Relaxed structures: In0.1875Al0.1875Ga0.625As0.5Sb0.5/In0.5Al0.5As on InP(001)

Each layer is strained to the substrate's lattice, and an alloy is one quasirandom cell.

A superlattice of the two layers (Al16As36Ga15In17Sb12), relaxed in r2SCAN:
96
Lattice="8.3226 0 0 0 8.3226 0 0 0 35.6631" pbc="T T T"
Ga 4.245 8.301 0.712
In 8.226 -0.001 0.758
Ga 4.194 4.175 0.836
In 8.31 4.155 0.841
As 6.109 0.019 2.29
As 2.197 4.15 2.296
As 6.139 4.152 2.332
Sb 2.194 8.313 2.309
Ga 6.176 6.259 3.636
Al 6.116 2.075 3.693
Ga 2.144 6.121 3.741
Ga 2.23 2.179 3.787
Sb 8.314 2.045 5.166
Sb 8.294 6.272 5.166
As 4.209 2.123 5.261
Sb 4.195 6.212 5.327
Ga 4.164 0.128 6.701
Ga 4.257 4.044 6.813
Al 0.01 8.319 6.794
In 8.202 4.16 6.937
Sb 2.136 0.038 8.347
Sb 6.197 0.027 8.334
Sb 2.207 4.133 8.425
As 6.081 4.11 8.439
Ga 6.082 6.151 9.799
Al 6.19 2.162 9.918
Ga 2.26 6.265 9.91
Ga 2.13 2.07 10.006
As 8.29 2.133 11.212
Sb 8.302 6.211 11.212
As 4.193 2.085 11.401
As 4.206 6.231 11.408
Ga 4.244 0.004 12.765
In 8.191 0.111 12.829
Ga 4.166 4.147 12.816
In 0.006 4.07 12.955
Sb 2.175 0.032 14.348
As 6.092 4.128 14.344
As 6.093 0.036 14.372
As 2.235 4.101 14.357
Ga 2.14 6.13 15.725
Ga 6.17 6.232 15.66
Al 6.071 2.096 15.772
Ga 2.258 2.162 15.895
Sb 8.295 2.173 17.207
Sb 8.301 6.143 17.17
Sb 4.174 6.239 17.333
As 4.216 2.094 17.405
Al 4.178 0.083 18.843
Al 4.195 4.089 18.848
Al 8.28 4.169 18.89
In 8.303 8.308 18.881
As 2.088 4.15 20.15
As 2.2 0.024 20.277
As 6.223 4.237 20.27
As 6.116 8.248 20.355
In 2.115 2.127 21.816
In 6.211 2.107 21.823
In 2.137 6.208 21.777
Al 6.193 6.216 21.755
As 8.213 6.242 23.15
As 0.003 2.079 23.327
As 4.283 6.13 23.302
As 4.161 2.188 23.44
Al 4.196 4.2 24.825
In 8.281 4.213 24.814
In 4.196 8.282 24.826
In 8.28 8.269 24.814
As 2.182 4.282 26.225
As 6.132 4.169 26.344
As 2.073 8.214 26.34
As 6.244 0 26.459
In 2.112 2.118 27.735
Al 6.213 2.117 27.746
Al 2.109 6.212 27.731
Al 6.214 6.213 27.742
As 0.002 6.126 29.038
As 4.161 6.243 29.133
As 8.216 2.191 29.154
As 4.273 2.08 29.252
Al 4.184 4.2 30.539
Al 8.295 4.198 30.56
Al 4.195 8.283 30.552
In 8.282 8.283 30.554
As 2.092 4.171 31.847
As 6.223 4.291 31.936
As 2.189 8.315 31.937
As 6.124 8.204 32.063
In 6.191 2.128 33.432
In 2.151 2.107 33.461
In 2.125 6.218 33.49
Al 6.201 6.201 33.492
As 8.319 2.102 34.91
As 8.219 6.214 34.879
As 4.269 6.197 35.036
As 4.188 2.114 35.111
